Relaxed crystal structures

BaWO4 (P6222), relaxed in r2SCAN:
{"group": "P6_222", "cell": {"a": 8.08, "c": 7.334}, "sites": [["Ba", "3c", 0.5, 0, 0], ["W", "3d", 0.5, 0, 0.5], ["O", "12k", 0.4485, 0.1429, 0.3521]]}

BaWO4 (Cmcm), relaxed in r2SCAN:
{"group": "Cmcm", "cell": {"a": 7.982, "b": 7.175, "c": 8.069}, "sites": [["Ba", "4c", 0, 0.1324, 0.25], ["W", "4c", 0, 0.6377, 0.25], ["O", "8f", 0, 0.2118, 0.5747], ["O", "8g", 0.1782, 0.4885, 0.25]]}
